Monoclinic K2AuAgS2 from first principles

K2AuAgS2 was modelled from Cs2AuCuSe2 (C2/m; itself a constructed crystal) by replacing Cs by K, then replacing Se by S, then replacing Cu by Ag.

r2SCAN: meta-GGA DFT (our DFT code), gave the structure
HSE06: hybrid DFT (our DFT code), at the r2SCAN geometry
PBEsol: plane-wave DFT (our DFT code), relaxed for itself

Computing times, on virtual CPUs of a shared AMD EPYC server
Method | k-points | One run
r2SCAN (our DFT code) | 5×5×5 | 39 s on 1 CPU
PBEsol (our DFT code) | 5×5×5 | 30 s on 1 CPU
r2SCAN+D3(BJ) (our DFT code) | 5×5×5 | 24 s on 1 CPU
DD-RSH-CAM (VASP) | 3×3×3 | not given
HSE06 (our DFT code) | 4×4×4 | 45 s on 2 CPUs
One run is the wall time to compute the 6-atom cell from scratch, at fixed geometry with those k-points, plus any analysis of its bands, orbitals and charges, which differs between methods. One run of DD-RSH-CAM (VASP) leaves out the run for its permittivity. Semilocal runs correct the energies, forces and stresses of HSE06 (our DFT code) for a coarse k-mesh, and a single run's time leaves them out.

A machine-learned potential finds that this structure, once disturbed, distorts and gains at least 22 meV per atom. The formation energy's elemental references include the S8 molecule. The HSE06 k-mesh is coarse, which can put its gap about 0.05 eV off.

Method | Band gap (eV) | Formation energy (eV/atom) | Volume per atom (Å³) | Harmonic-mean electron mass (m_e)
r2SCAN | 1.87 | −0.810 | 30.78 | 0.399
HSE06 | 2.35 | n/a | n/a | 0.430
PBEsol | 1.43 | −0.665 | 30.54 | 0.361

In r2SCAN the gap is indirect; the valence edge is mainly S p, Au d and Ag d. The hybrid DD-RSH-CAM in the program VASP disagrees on the band gap, giving 3.46 eV. The machine-learned potential SevenNet-l3i5 disagrees on the volume per atom, giving 33.04 Å³.

At 0 K, r2SCAN finds no imaginary vibration at the zone centre, though PBEsol finds almost no stiffness against one strain.

The crystal is monoclinic (C2/m). Its primitive cell in JSON:
{"lattice_angstrom": [[7.3058, -2.3174, 0.0517], [7.3058, 2.3174, 0.0517], [-0.0576, 0.0, 5.4537]], "species": ["Ag", "S", "S", "K", "K", "Au"], "fractional": [[0.0, 0.0, 0.0], [0.132, 0.132, 0.2595], [0.868, 0.868, 0.7405], [0.3458, 0.3458, 0.2689], [0.6542, 0.6542, 0.7311], [0.0, 0.0, 0.5]]}